Relaxed structures from a DFT study of these cases:
- bis(ethylcyclopentadienyl)ruthenium adsorbed on a full inhibitor layer of butyl(dimethylamino)dimethylsilane (bound by SiMe2(nBu)(NMe2) + H* → SiC6H15* + C2H7N; 2.1 per nm²) on amorphous SiO2 with 4.1 OH per nm²
- the reaction O-H* + Ru(EtCp)2 → O-Ru(EtCp)* + EtCpH (Ru(EtCp)2 = bis(ethylcyclopentadienyl)ruthenium) at a full inhibitor layer of butyl(dimethylamino)dimethylsilane (bound by SiMe2(nBu)(NMe2) + H* → SiC6H15* + C2H7N; 2.1 per nm²) on amorphous SiO2 with 4.1 OH per nm²
- the reaction O-[C6H15Si]* + Ru(EtCp)2 → O-Ru(EtCp)* + [C6H15Si]EtCp (Ru(EtCp)2 = bis(ethylcyclopentadienyl)ruthenium) at a full inhibitor layer of butyl(dimethylamino)dimethylsilane (bound by SiMe2(nBu)(NMe2) + H* → SiC6H15* + C2H7N; 2.1 per nm²) on amorphous SiO2 with 4.1 OH per nm²
- bis(ethylcyclopentadienyl)ruthenium adsorbed on a full inhibitor layer of butyl(dimethylamino)dimethylsilane (bound by SiMe2(nBu)(NMe2) + H* → SiC6H15* + C2H7N; 2.1 per nm²), less one molecule per cell, on amorphous SiO2 with 4.1 OH per nm²
- the reaction O-H* + Ru(EtCp)2 → O-Ru(EtCp)* + EtCpH (Ru(EtCp)2 = bis(ethylcyclopentadienyl)ruthenium) at a full inhibitor layer of butyl(dimethylamino)dimethylsilane (bound by SiMe2(nBu)(NMe2) + H* → SiC6H15* + C2H7N; 2.1 per nm²), less one molecule per cell, on amorphous SiO2 with 4.1 OH per nm²
- the reaction O-[C6H15Si]* + Ru(EtCp)2 → O-Ru(EtCp)* + [C6H15Si]EtCp (Ru(EtCp)2 = bis(ethylcyclopentadienyl)ruthenium) at a full inhibitor layer of butyl(dimethylamino)dimethylsilane (bound by SiMe2(nBu)(NMe2) + H* → SiC6H15* + C2H7N; 2.1 per nm²), less one molecule per cell, on amorphous SiO2 with 4.1 OH per nm²

They can include metastable forms and reference structures, such as a clean host or a free molecule. Learned potentials proposed many of the starting structures, and made any amorphous part.

A slab (C26H58O60RuSi31), relaxed in r2SCAN+rVV10 with the first 34 atoms held:
176
Lattice="12.0481 0 0 -0.1842 12.0409 0 0 0 30" pbc="T T F"
H 6.495 8.504 6
H 1.397 2.37 6.221
H 5.891 4.253 6.189
H 11.44 11.547 6.236
O 0.269 11.591 6.618
O 0.771 2.226 6.933
O 8.161 3.645 7.092
H 10.633 4.226 7.212
Si 6.606 3.958 7.436
Si 6.571 8.685 7.449
Si 0.771 0.764 7.654
O 7.192 10.182 7.744
H 2.94 4.14 7.884
Si 9.444 3.98 8.027
O 5.941 2.668 8.148
O 7.549 7.546 8.092
O 5.076 8.57 8.086
O 2.237 0.405 8.21
O 6.488 5.182 8.481
O 9.145 0.083 8.704
O 11.695 0.874 8.784
O 9.067 5.368 8.81
O 3.884 10.753 8.875
O 9.703 2.679 8.951
Si 7.654 6.183 8.968
Si 7.948 10.878 9.001
Si 3.326 0.06 9.346
Si 10.2 1.178 9.301
Si 4.285 9.267 9.312
O 8.806 9.659 9.647
O 2.968 8.441 9.835
O 6.863 11.426 10.101
O 5.329 9.28 10.562
O 2.308 11.819 10.685
Si 3.007 4.291 9.326
O 2.999 5.885 9.479
O 4.471 1.162 9.658
Si 5.359 2.515 9.663
O 4.373 3.742 9.991
O 1.787 3.57 10.114
O 7.317 6.451 10.524
Si 2.839 7.027 10.576
O 6.527 2.621 10.791
O 10.345 1.097 10.901
Si 9.176 9.476 11.223
O 1.382 6.831 11.266
O 11.716 3.288 11.533
O 10.651 10.027 11.502
Si 1.283 3.316 11.635
O 4.115 7.038 11.593
Si 7.088 11.502 11.707
O 9.031 3.176 11.754
O 8.999 7.966 11.752
Si 10.444 2.369 11.913
Si 4.968 8.397 11.919
O 7.961 0.866 12.038
Si 7.6 2.438 11.992
Si 7.667 7.061 11.972
Si 1.996 0.3 12.13
O 8.138 10.349 12.112
O 1.95 1.934 12.201
O 0.308 11.833 12.339
O 6.403 7.945 12.518
O 1.693 4.601 12.569
Si 1.152 6.133 12.716
O 5.842 11.362 12.729
Si 11.412 10.622 12.795
O 3.996 9.273 12.864
O 7.979 5.923 13.059
O 11.694 6.132 13.327
O 0.261 9.378 13.309
O 2.73 11.626 13.266
O 10.747 1.826 13.393
O 7.072 2.778 13.485
H 3.953 3.728 13.651
O 1.928 7.185 13.705
O 10.366 11.244 13.89
Si 3.367 10.295 13.955
Si 1.147 8.487 14.329
H 7.894 10.258 14.277
Si 5.942 11.325 14.385
Si 10.295 0.727 14.481
O 9.315 4.19 14.53
Si 8.581 5.643 14.534
H 4.087 2.3 14.684
C 3.916 3.379 14.684
O 8.738 1.006 14.797
Si 7.377 1.906 14.847
H 1.776 3.192 14.826
Si 11.295 6.508 14.881
O 9.698 6.778 14.914
H 5.296 7.811 14.867
O 2.281 9.498 14.878
O 7.131 10.335 14.861
O 4.544 10.747 14.947
O 6.222 0.777 14.966
H 4.395 6.288 14.987
H 10.107 4.1 15.075
H 4.753 3.837 15.217
H 2.375 4.784 15.236
C 2.587 3.713 15.346
O 0.069 7.837 15.354
O 7.404 5.619 15.629
C 4.907 7.063 15.562
O 11.22 0.977 15.778
O 11.682 5.276 15.845
H 7.395 3.771 16.057
O 7.285 2.815 16.168
H 4.168 7.566 16.193
H -0.119 10.687 16.24
H 11.089 0.429 16.577
Si 6.308 6.432 16.602
H 9.598 9.392 16.613
H 7.386 8.653 16.681
H 1.952 11.756 16.707
C 2.544 3.336 16.821
H 2.955 2.328 16.938
H 0.501 2.656 16.878
H 2.239 6.485 17.048
C 11.609 10.214 17.156
H 5.421 4.28 17.344
C 10.381 9.51 17.345
C 1.128 3.383 17.407
H 3.206 3.999 17.388
Si 0.264 5.035 17.382
C 7.186 7.858 17.402
H 8.682 0.902 17.534
C 1.453 6.405 17.804
H 8.133 7.535 17.835
C 2.076 11.876 17.785
C 5.778 5.172 17.87
H 0.955 7.373 17.883
H 3.294 0.137 17.963
H 1.597 0.641 18.105
H 10.118 4.264 18.232
H 6.575 8.287 18.202
H 2.419 9.791 18.177
H 11.045 1.976 18.266
H 7.799 4.515 18.308
H 4.912 5.563 18.419
C 0.342 10.118 18.35
C 9.208 0.711 18.457
H 1.15 3.062 18.457
C 10.838 5.035 18.52
H 10.327 6.001 18.48
C 1.75 10.588 18.529
C 10.391 8.977 18.669
C 10.46 1.281 18.847
H 1.938 6.193 18.761
Ru 10.473 11.139 18.789
C 6.88 4.763 18.852
H 6.303 2.711 19.061
H 9.599 8.412 19.136
C 11.622 9.357 19.287
H 7.137 5.611 19.499
H 7.669 11.339 19.537
C 8.579 11.919 19.524
H 11.121 4.848 19.559
H 1.953 10.707 19.598
C 6.501 3.566 19.717
C 10.796 0.812 20.155
H 8.519 2.956 20.217
H 5.56 3.784 20.236
H 0.757 1.467 20.272
H -0.115 9.103 20.289
C 9.553 11.98 20.568
C 7.585 3.208 20.725
C 11.983 1.242 20.958
H 7.303 2.347 21.334
H 7.785 4.046 21.398
H 11.739 2.187 21.462
H 0.434 11.31 21.518
H 9.501 11.45 21.507
C 0.392 0.225 21.995
H 1.285 0.574 22.514
H 11.668 0.049 22.746

A slab (C26H58O60RuSi31), relaxed in r2SCAN+rVV10 with the first 34 atoms held:
176
Lattice="12.0481 0 0 -0.1842 12.0409 0 0 0 30" pbc="T T F"
H 6.495 8.504 6
H 1.397 2.37 6.221
H 5.891 4.253 6.189
H 11.44 11.547 6.236
O 0.269 11.591 6.618
O 0.771 2.226 6.933
O 8.161 3.645 7.092
H 10.633 4.226 7.212
Si 6.606 3.958 7.436
Si 6.571 8.685 7.449
Si 0.771 0.764 7.654
O 7.192 10.182 7.744
H 2.94 4.14 7.884
Si 9.444 3.98 8.027
O 5.941 2.668 8.148
O 7.549 7.546 8.092
O 5.076 8.57 8.086
O 2.237 0.405 8.21
O 6.488 5.182 8.481
O 9.145 0.083 8.704
O 11.695 0.874 8.784
O 9.067 5.368 8.81
O 3.884 10.753 8.875
O 9.703 2.679 8.951
Si 7.654 6.183 8.968
Si 7.948 10.878 9.001
Si 3.326 0.06 9.346
Si 10.2 1.178 9.301
Si 4.285 9.267 9.312
O 8.806 9.659 9.647
O 2.968 8.441 9.835
O 6.863 11.426 10.101
O 5.329 9.28 10.562
O 2.308 11.819 10.685
Si 3.014 4.302 9.33
O 3.013 5.896 9.48
O 4.47 1.163 9.658
Si 5.361 2.514 9.666
O 4.379 3.746 9.989
O 1.795 3.61 10.143
O 7.305 6.461 10.517
Si 2.844 7.03 10.586
O 6.524 2.614 10.804
O 10.349 1.094 10.899
Si 9.177 9.472 11.221
O 1.397 6.816 11.292
O 11.716 3.29 11.528
O 10.652 10.023 11.492
O 4.118 7.045 11.604
O 9.037 3.176 11.741
Si 1.28 3.328 11.654
Si 7.094 11.502 11.706
O 8.997 7.962 11.75
Si 10.449 2.368 11.908
Si 4.969 8.406 11.923
O 7.977 0.86 12.034
Si 7.613 2.432 11.993
Si 7.659 7.064 11.966
Si 1.997 0.308 12.125
O 8.14 10.344 12.112
O 1.953 1.942 12.196
O 0.304 11.849 12.319
O 6.405 7.956 12.521
O 1.659 4.593 12.633
Si 1.143 6.139 12.749
O 5.85 11.37 12.732
Si 11.43 10.622 12.772
O 3.997 9.284 12.869
O 7.954 5.905 13.034
O 0.315 9.389 13.248
O 11.677 6.167 13.343
O 2.727 11.637 13.265
O 10.752 1.82 13.385
O 7.124 2.762 13.499
H 3.746 3.868 13.713
O 1.919 7.18 13.748
H 4.473 2.265 13.849
O 10.396 11.228 13.886
Si 3.368 10.309 13.957
Si 1.147 8.511 14.323
H 7.881 10.209 14.255
C 4.114 3.121 14.42
Si 5.954 11.318 14.388
Si 10.335 0.713 14.477
O 9.355 4.231 14.502
Si 8.569 5.655 14.508
O 8.782 0.981 14.824
O 7.127 10.302 14.849
Si 7.425 1.885 14.859
H 2.226 2.183 14.898
H 4.972 3.556 14.937
Si 11.239 6.587 14.877
O 9.639 6.845 14.865
H 5.319 7.81 14.877
O 2.28 9.516 14.883
O 4.547 10.76 14.947
O 6.268 0.76 14.985
H 4.419 6.29 15.028
H 10.11 4.154 15.101
H 2.074 4.619 15.332
O 0.017 7.921 15.328
C 3.032 2.721 15.41
O 7.395 5.592 15.606
C 4.935 7.074 15.587
O 11.29 0.971 15.75
O 11.58 5.395 15.901
H 7.404 3.766 16.047
C 2.437 3.934 16.11
H 3.443 2.026 16.151
O 7.347 2.806 16.174
H 4.2 7.586 16.216
H 0.036 10.723 16.354
H 11.165 0.447 16.564
H 0.659 2.83 16.642
H 3.227 4.482 16.637
Si 6.344 6.432 16.608
H 7.475 8.625 16.648
H 9.722 9.471 16.7
H 2.208 11.596 16.765
C 1.297 3.605 17.086
H 2.108 6.744 17.095
C 11.733 10.278 17.272
H 5.449 4.285 17.388
Si 0.261 5.12 17.386
C 7.297 7.83 17.375
H 8.869 1.047 17.495
C 10.488 9.599 17.45
H 8.261 7.476 17.747
C 1.335 6.569 17.847
C 2.202 11.888 17.817
H 1.678 0.672 17.926
C 5.827 5.182 17.895
H 1.696 3.187 18.017
H 0.756 7.487 17.961
H 3.386 0.214 18.056
H 11.297 2.035 18.164
H 6.75 8.267 18.215
H 10.195 4.171 18.271
H 7.855 4.514 18.267
C 9.388 0.885 18.427
H 4.98 5.583 18.468
H 2.516 9.888 18.542
C 0.427 10.217 18.495
C 10.921 4.915 18.607
H 10.394 5.864 18.739
C 1.819 10.719 18.715
C 10.671 1.412 18.784
C 6.965 4.791 18.844
H 1.837 6.364 18.798
C 10.45 9.109 18.791
Ru 10.582 11.277 18.842
H 6.405 2.75 19.163
H 9.634 8.571 19.249
H 7.258 5.661 19.445
C 11.669 9.495 19.433
C 8.909 0.133 19.54
H 11.283 4.597 19.588
H 7.789 11.636 19.584
C 6.623 3.633 19.774
H 1.933 10.997 19.768
C 10.987 1.002 20.117
H 0.995 1.498 20.187
H 8.666 3.062 20.22
H 5.703 3.87 20.321
H -0.107 9.278 20.456
C 9.888 0.205 20.578
C 7.749 3.324 20.752
C 0.156 1.412 20.885
H -0.008 2.42 21.288
H 7.5 2.484 21.403
H 7.964 4.189 21.385
H 9.634 11.763 21.542
H 0.471 11.495 21.657
C 0.521 0.472 22.026
H 1.446 0.788 22.51
H 11.789 0.451 22.788

A slab (C12H40O60Si31), relaxed in r2SCAN+rVV10 with the first 34 atoms held:
143
Lattice="12.0481 0 0 -0.1842 12.0409 0 0 0 30" pbc="T T F"
H 6.495 8.504 6
H 1.397 2.37 6.221
H 5.891 4.253 6.189
H 11.44 11.547 6.235
O 0.269 11.591 6.618
O 0.771 2.226 6.933
O 8.161 3.645 7.092
H 10.633 4.226 7.212
Si 6.606 3.958 7.436
Si 6.571 8.685 7.449
Si 0.771 0.764 7.654
O 7.192 10.182 7.744
H 2.94 4.14 7.884
Si 9.444 3.98 8.027
O 5.941 2.668 8.148
O 7.549 7.546 8.092
O 5.076 8.57 8.086
O 2.237 0.405 8.21
O 6.488 5.182 8.481
O 9.145 0.083 8.704
O 11.695 0.874 8.784
O 9.067 5.368 8.81
O 3.884 10.753 8.875
O 9.703 2.679 8.951
Si 7.654 6.183 8.968
Si 7.948 10.878 9.001
Si 3.326 0.06 9.346
Si 10.2 1.178 9.301
Si 4.285 9.267 9.312
O 8.806 9.659 9.647
O 2.968 8.441 9.835
O 6.863 11.426 10.101
O 5.329 9.28 10.562
O 2.308 11.819 10.685
Si 3.015 4.3 9.33
O 3.007 5.893 9.485
O 4.469 1.164 9.658
Si 5.363 2.514 9.667
O 4.382 3.747 9.988
O 1.799 3.599 10.142
O 7.305 6.458 10.518
Si 2.844 7.031 10.588
O 6.524 2.61 10.805
O 10.355 1.095 10.899
Si 9.176 9.469 11.22
O 1.398 6.824 11.297
O 11.716 3.295 11.528
O 10.655 10.013 11.49
O 4.119 7.046 11.605
O 9.039 3.177 11.733
Si 1.281 3.327 11.653
O 8.996 7.96 11.749
Si 7.095 11.502 11.706
Si 10.45 2.372 11.904
Si 4.968 8.409 11.925
O 7.984 0.858 12.034
Si 7.618 2.43 11.992
Si 7.657 7.065 11.967
Si 1.995 0.303 12.127
O 8.14 10.342 12.112
O 1.942 1.936 12.202
O 0.308 11.826 12.327
O 6.404 7.959 12.52
O 1.661 4.595 12.627
O 5.847 11.374 12.727
Si 1.149 6.141 12.751
Si 11.425 10.605 12.778
O 3.994 9.285 12.871
O 7.954 5.913 13.042
O 0.277 9.362 13.285
O 2.728 11.637 13.264
O 10.753 1.825 13.384
O 11.687 6.169 13.353
O 7.139 2.764 13.499
H 3.789 4.075 13.689
H 4.607 2.518 13.791
O 1.925 7.178 13.755
O 10.38 11.225 13.875
Si 3.363 10.31 13.96
H 7.858 10.187 14.243
Si 1.145 8.499 14.345
C 4.209 3.343 14.38
Si 5.948 11.324 14.384
Si 10.325 0.707 14.458
O 9.345 4.227 14.498
Si 8.575 5.659 14.512
O 8.787 0.989 14.833
O 7.115 10.303 14.846
Si 7.426 1.891 14.865
H 2.409 2.259 14.854
H 5.051 3.817 14.89
Si 11.253 6.565 14.893
O 9.657 6.837 14.874
O 2.272 9.52 14.883
O 4.541 10.77 14.946
O 6.265 0.769 14.974
H 4.534 6.528 15.038
H 5.472 8.035 14.999
H 10.118 4.158 15.073
H 2.04 4.666 15.304
C 3.165 2.86 15.372
O 0.043 7.887 15.378
O 7.408 5.611 15.62
O 11.305 0.947 15.731
C 5.059 7.264 15.653
O 11.569 5.331 15.876
H 7.391 3.775 16.045
H 3.629 2.196 16.11
C 2.458 4.009 16.077
O 7.335 2.816 16.175
H 4.325 7.748 16.302
H 11.316 0.3 16.438
H 0.792 2.722 16.563
H 3.187 4.621 16.62
Si 6.425 6.501 16.648
H 7.815 8.538 16.716
C 1.346 3.548 17.026
H 5.345 4.422 17.312
Si 0.114 4.888 17.379
C 7.482 7.803 17.452
H 1.781 6.703 17.642
H 10.164 3.495 17.799
C 5.793 5.248 17.879
H 8.364 7.368 17.928
H 1.771 3.145 17.953
H 7.748 4.392 18.238
C 0.886 6.381 18.18
H 0.195 7.225 18.208
H 6.917 8.341 18.218
C 10.698 4.275 18.348
H 4.973 5.689 18.46
H 9.989 5.081 18.553
C 6.866 4.687 18.816
H 6.06 2.71 18.909
H 1.176 6.151 19.208
H 11 3.853 19.31
H 7.205 5.471 19.504
C 6.403 3.474 19.614
H 8.357 2.589 19.892
H 5.535 3.751 20.223
C 7.503 2.903 20.497
H 7.158 2.036 21.063
H 7.861 3.648 21.213

A slab (C12H40O60Si31), relaxed in r2SCAN+rVV10 with the first 34 atoms held:
143
Lattice="12.0481 0 0 -0.1842 12.0409 0 0 0 30" pbc="T T F"
H 6.495 8.504 6
H 1.397 2.37 6.221
H 5.891 4.253 6.189
H 11.44 11.547 6.235
O 0.269 11.591 6.618
O 0.771 2.226 6.933
O 8.161 3.645 7.092
H 10.633 4.226 7.212
Si 6.606 3.958 7.436
Si 6.571 8.685 7.449
Si 0.771 0.764 7.654
O 7.192 10.182 7.744
H 2.94 4.14 7.884
Si 9.444 3.98 8.027
O 5.941 2.668 8.148
O 7.549 7.546 8.092
O 5.076 8.57 8.086
O 2.237 0.405 8.21
O 6.488 5.182 8.481
O 9.145 0.083 8.704
O 11.695 0.874 8.784
O 9.067 5.368 8.81
O 3.884 10.753 8.875
O 9.703 2.679 8.951
Si 7.654 6.183 8.968
Si 7.948 10.878 9.001
Si 3.326 0.06 9.346
Si 10.2 1.178 9.301
Si 4.285 9.267 9.312
O 8.806 9.659 9.647
O 2.968 8.441 9.835
O 6.863 11.426 10.101
O 5.329 9.28 10.562
O 2.308 11.819 10.685
Si 3.014 4.298 9.334
O 2.999 5.89 9.492
O 4.474 1.163 9.662
Si 5.366 2.514 9.666
O 4.385 3.745 9.992
O 1.802 3.587 10.143
O 7.322 6.453 10.526
Si 2.841 7.031 10.595
O 6.556 2.623 10.783
O 10.34 1.077 10.899
Si 9.193 9.477 11.216
O 1.401 6.82 11.314
O 10.671 10.025 11.472
O 11.736 3.257 11.552
O 4.126 7.043 11.599
Si 1.307 3.319 11.666
O 9.012 7.968 11.741
Si 7.095 11.488 11.706
Si 10.488 2.314 11.93
O 9.067 3.154 11.855
Si 4.966 8.41 11.924
O 7.974 0.851 12.034
Si 7.601 2.415 12.005
Si 7.665 7.088 11.969
Si 2.008 0.3 12.134
O 8.156 10.346 12.108
O 1.976 1.934 12.21
O 0.312 11.845 12.329
O 6.41 7.98 12.51
O 1.695 4.59 12.624
O 5.852 11.352 12.728
Si 1.162 6.13 12.773
Si 11.436 10.61 12.77
O 3.987 9.279 12.865
O 7.96 5.974 13.081
O 0.31 9.376 13.252
O 2.74 11.631 13.267
O 10.772 1.781 13.412
O 11.703 6.128 13.385
O 7.066 2.761 13.489
H 9.335 3.886 13.609
O 1.929 7.18 13.768
H 3.784 3.21 13.924
O 10.368 11.215 13.852
Si 3.366 10.299 13.965
Si 1.144 8.51 14.342
H 7.896 10.208 14.26
Si 5.955 11.307 14.386
Si 10.295 0.666 14.489
O 9.311 4.241 14.508
Si 8.576 5.687 14.556
O 8.761 1.044 14.816
Si 7.373 1.902 14.87
Si 11.297 6.538 14.937
O 9.698 6.802 14.947
H 5.532 7.995 14.938
O 2.277 9.519 14.888
O 7.144 10.318 14.852
O 4.555 10.741 14.946
O 6.243 0.755 14.969
H 1.538 2.884 15.026
C 3.697 2.952 14.981
H 3.838 1.873 15.077
H 4.555 6.523 15.097
H 2.212 4.456 15.388
O 0.025 7.926 15.355
H 4.525 3.432 15.51
C 2.357 3.383 15.558
O 7.434 5.631 15.684
C 5.104 7.289 15.653
O 11.204 0.69 15.823
O 11.761 5.4 15.958
H 7.358 3.79 16.053
O 7.247 2.833 16.167
H 4.388 7.842 16.267
H 11.028 1.381 16.464
Si 6.46 6.563 16.69
H 7.905 8.568 16.701
C 2.241 3.079 17.048
H 2.536 6.227 16.997
H 2.452 2.016 17.208
H 0.098 2.83 17.157
H 5.3 4.551 17.414
Si 0.326 5.211 17.492
C 7.519 7.881 17.456
C 0.873 3.431 17.646
H 3.025 3.626 17.587
H 1.446 7.417 17.719
C 1.761 6.372 17.754
C 5.817 5.355 17.954
H 8.365 7.445 17.992
H 7.731 4.381 18.242
H 6.938 8.473 18.169
H 10.133 4.929 18.509
H 5.049 5.845 18.564
H 10.648 6.617 18.56
H 0.844 3.154 18.706
C 10.99 5.586 18.681
H 2.218 6.19 18.731
C 6.898 4.747 18.853
H 5.963 2.832 19.04
H 7.32 5.523 19.504
C 6.392 3.589 19.704
H 11.304 5.46 19.72
H 8.29 2.572 19.921
H 5.575 3.942 20.344
C 7.491 2.967 20.554
H 7.114 2.144 21.164
H 7.936 3.705 21.226

A slab (C12H40O60Si31), relaxed in r2SCAN+rVV10 with the first 34 atoms held:
143
Lattice="12.0481 0 0 -0.1842 12.0409 0 0 0 30" pbc="T T F"
H 6.495 8.504 6
H 1.397 2.37 6.221
H 5.891 4.253 6.189
H 11.44 11.547 6.236
O 0.269 11.591 6.618
O 0.771 2.226 6.933
O 8.161 3.645 7.092
H 10.633 4.226 7.212
Si 6.606 3.958 7.436
Si 6.571 8.685 7.449
Si 0.771 0.764 7.654
O 7.192 10.182 7.744
H 2.94 4.14 7.884
Si 9.444 3.98 8.027
O 5.941 2.668 8.148
O 7.549 7.546 8.092
O 5.076 8.57 8.086
O 2.237 0.405 8.21
O 6.488 5.182 8.481
O 9.145 0.083 8.704
O 11.695 0.874 8.784
O 9.067 5.368 8.81
O 3.884 10.753 8.875
O 9.703 2.679 8.951
Si 7.654 6.183 8.968
Si 7.948 10.878 9.001
Si 3.326 0.06 9.346
Si 10.2 1.178 9.301
Si 4.285 9.267 9.312
O 8.806 9.659 9.647
O 2.968 8.441 9.835
O 6.863 11.426 10.101
O 5.329 9.28 10.562
O 2.308 11.819 10.685
Si 3.011 4.293 9.332
O 2.996 5.886 9.489
O 4.475 1.162 9.662
Si 5.365 2.514 9.665
O 4.382 3.744 9.992
O 1.797 3.572 10.131
O 7.326 6.449 10.529
Si 2.838 7.03 10.588
O 6.554 2.626 10.783
O 10.337 1.075 10.9
Si 9.191 9.477 11.217
O 1.392 6.828 11.294
O 10.669 10.027 11.477
O 11.733 3.249 11.552
O 4.123 7.039 11.594
Si 1.303 3.313 11.655
O 9.011 7.968 11.741
Si 7.092 11.487 11.707
Si 10.484 2.309 11.934
O 9.064 3.152 11.861
Si 4.963 8.405 11.92
O 7.97 0.852 12.032
Si 7.596 2.414 12.006
Si 7.666 7.087 11.972
Si 2.008 0.297 12.135
O 8.153 10.346 12.108
O 1.973 1.932 12.212
O 0.315 11.835 12.336
O 6.407 7.977 12.507
O 1.691 4.597 12.594
Si 1.153 6.134 12.75
O 5.851 11.355 12.732
Si 11.431 10.607 12.778
O 3.983 9.276 12.859
O 7.962 5.983 13.093
O 0.286 9.366 13.275
O 2.742 11.628 13.267
O 10.766 1.777 13.418
O 11.693 6.136 13.355
O 7.055 2.759 13.49
H 9.315 3.879 13.61
O 1.926 7.178 13.746
H 3.957 3.674 13.773
O 10.364 11.217 13.858
Si 3.363 10.291 13.963
Si 1.14 8.494 14.344
H 7.919 10.253 14.307
Si 5.947 11.308 14.39
Si 10.275 0.666 14.492
O 9.291 4.227 14.511
Si 8.574 5.682 14.567
O 8.735 1.026 14.8
H 4.039 2.207 14.756
C 3.887 3.288 14.792
Si 7.356 1.9 14.87
H 1.739 3.159 14.859
Si 11.311 6.504 14.923
H 5.483 7.974 14.908
O 2.274 9.507 14.883
O 7.134 10.319 14.862
O 4.552 10.727 14.946
O 6.22 0.759 14.974
H 4.571 6.454 14.981
O 9.713 6.777 14.967
C 2.549 3.626 15.431
H 4.718 3.712 15.363
H 2.37 4.706 15.369
O 0.043 7.883 15.366
C 5.059 7.227 15.582
O 7.436 5.631 15.699
O 11.15 0.711 15.849
O 11.797 5.325 15.88
H 7.379 3.777 16.073
O 7.257 2.821 16.178
H 4.293 7.727 16.18
H 10.821 1.267 16.558
Si 6.402 6.539 16.664
H 7.768 8.598 16.711
H 0.374 2.606 16.849
C 2.442 3.173 16.883
H 2.789 2.136 16.957
C 1.014 3.275 17.433
H 5.319 4.476 17.37
Si 0.208 4.958 17.434
H 2.282 6.305 17.418
H 3.125 3.764 17.503
C 7.389 7.897 17.457
C 5.738 5.33 17.916
C 1.385 6.267 18.043
H 0.928 7.258 18.03
H 8.236 7.504 18.024
H 10.021 4.124 18.051
H 6.76 8.465 18.148
H 7.671 4.482 18.404
C 10.684 4.906 18.433
H 4.891 5.79 18.441
H 10.142 5.853 18.36
H 0.982 2.901 18.464
C 6.77 4.823 18.927
H 5.96 2.852 19.131
H 1.704 6.054 19.067
H 10.862 4.705 19.492
H 7.093 5.648 19.572
C 6.254 3.677 19.789
H 8.191 2.847 20.291
H 5.344 3.999 20.308
C 7.287 3.195 20.797
H 6.907 2.371 21.404
H 7.579 4.001 21.475
